Relaxed structures: P63/mmc CuS(0001) on Pnma TiSi(001)

2 cells of CuS(0001) on 1 of TiSi(001), with [11-20] along [010]; the film is strained by −0.1% and −3.4% in the plane and +0.9% along its normal. The learned potential PET-MAD placed the film on the substrate, for up to three pairs of terminations. DFT then relaxed up to 6 Å on each side of the interface, with the rest of the substrate held and the rest of the film rigid, and the same atoms of each slab alone.

The interface (12 Cu, 12 S, 10 Si and 10 Ti atoms), relaxed in r2SCAN+rVV10:
44
Lattice="3.6269 0 0 0 6.4998 0 0 0 40.32" pbc="T T F"
Si 2.719 0.216 6.873
Ti 0.904 1.908 6.971
Si 2.718 3.554 7.797
Ti 0.905 5.382 8.032
Ti 2.719 1.163 9.32
Si 0.906 2.981 9.355
Si 0.906 6.213 10.431
Ti 2.72 4.403 10.48
Ti 0.907 2.107 11.768
Si 2.72 0.286 11.851
Si 2.72 3.536 12.901
Ti 0.907 5.35 12.985
Ti 2.721 1.139 14.271
Si 0.907 2.962 14.335
Si 0.908 6.194 15.402
Ti 2.721 4.396 15.479
Ti 0.908 2.124 16.727
Si 2.721 0.247 16.759
Si 2.721 3.507 17.839
Ti 0.908 5.438 18.176
Cu 2.722 1.287 18.739
Cu 0.908 3.026 19.354
S 2.722 4.591 19.922
S 0.908 0.818 19.976
Cu 0.911 0.901 22.219
Cu 2.725 4.161 22.198
S 2.725 2.024 22.885
S 0.911 5.277 22.899
S 2.724 2.034 24.994
S 0.911 5.284 24.994
Cu 0.91 3.147 25.723
Cu 2.724 6.397 25.723
Cu 0.913 0.983 28.051
S 0.912 3.112 28.051
Cu 2.726 4.232 28.051
S 2.726 6.362 28.051
Cu 0.889 3.151 30.359
Cu 2.703 6.401 30.359
S 2.703 2.03 31.078
S 0.89 5.28 31.078
S 2.698 2.028 33.265
S 0.885 5.278 33.265
Cu 0.886 0.905 33.515
Cu 2.699 4.155 33.515

The strained slab of P63/mmc CuS(0001) alone (12 Cu and 12 S atoms), relaxed in r2SCAN+rVV10:
24
Lattice="3.6269 0 0 0 6.4998 0 0 0 26.88" pbc="T T F"
S 0.906 0.899 6.627
Cu 0.906 3.029 6.612
S 2.72 4.149 6.627
Cu 2.719 6.279 6.614
Cu 0.913 0.905 8.901
Cu 2.726 4.155 8.902
S 2.726 2.023 9.695
S 0.913 5.273 9.695
S 2.729 2.02 11.783
S 0.916 5.27 11.783
Cu 0.915 3.134 12.512
Cu 2.728 6.384 12.512
Cu 0.918 0.969 14.84
S 0.917 3.099 14.84
Cu 2.731 4.219 14.84
S 2.731 6.349 14.84
Cu 0.894 3.137 17.148
Cu 2.707 6.387 17.148
S 2.708 2.017 17.867
S 0.895 5.266 17.867
S 2.703 2.015 20.054
S 0.89 5.265 20.054
Cu 0.891 0.892 20.304
Cu 2.704 4.142 20.304

The interface (12 Cu, 12 S, 10 Si and 10 Ti atoms), relaxed in r2SCAN+rVV10:
44
Lattice="3.6269 0 0 0 6.4998 0 0 0 40.32" pbc="T T F"
Si 2.719 0.216 6.699
Ti 0.904 1.908 6.797
Si 2.718 3.554 7.624
Ti 0.905 5.382 7.859
Ti 2.719 1.163 9.147
Si 0.906 2.981 9.182
Ti 2.72 4.403 10.307
Si 0.906 6.213 10.258
Ti 0.907 2.107 11.594
Si 2.72 0.286 11.677
Si 2.72 3.536 12.727
Ti 0.906 5.347 12.799
Ti 2.72 1.154 14.095
Si 0.905 2.968 14.173
Si 0.905 6.217 15.198
Ti 2.722 4.39 15.307
Si 2.714 0.273 16.607
Ti 0.881 2.146 16.595
Ti 0.893 5.303 17.742
Si 2.663 3.485 17.831
Cu 2.872 1.164 18.765
S 1.15 6.396 19.709
Cu 2.173 4.403 20.15
S 0.058 2.733 20.343
S 2.174 5.172 22.336
S 0.128 2.061 22.366
Cu 1.941 0.825 22.867
Cu 0.369 4.192 23.169
S 1.984 0.89 25.44
Cu 1.984 3.02 25.439
S 0.171 4.14 25.44
Cu 0.171 6.27 25.439
Cu 1.985 0.853 27.768
Cu 0.172 4.102 27.768
S 0.172 1.968 28.495
S 1.985 5.218 28.495
S 0.169 1.977 30.586
S 1.982 5.228 30.586
Cu 1.983 3.094 31.361
Cu 0.17 6.344 31.361
S 1.977 3.084 33.638
S 0.163 6.334 33.638
Cu 1.977 0.954 33.668
Cu 0.164 4.204 33.668

The strained slab of P63/mmc CuS(0001) alone (12 Cu and 12 S atoms), relaxed in r2SCAN+rVV10:
24
Lattice="3.6269 0 0 0 6.4998 0 0 0 26.88" pbc="T T F"
Cu 1.949 3.186 6.612
Cu 0.136 6.436 6.612
S 0.136 2.063 6.849
S 1.949 5.312 6.849
S 0.136 2.075 9.02
S 1.95 5.325 9.02
Cu 1.95 0.955 9.774
Cu 0.136 4.205 9.774
S 1.963 0.975 12.058
Cu 1.963 3.105 12.058
S 0.15 4.225 12.058
Cu 0.15 6.355 12.058
Cu 1.964 0.938 14.386
Cu 0.151 4.188 14.386
S 0.151 2.053 15.113
S 1.964 5.303 15.113
S 0.148 2.063 17.204
S 1.961 5.313 17.204
Cu 1.962 3.179 17.979
Cu 0.148 6.429 17.979
Cu 1.956 1.039 20.286
S 1.956 3.169 20.256
Cu 0.143 4.289 20.286
S 0.142 6.419 20.256
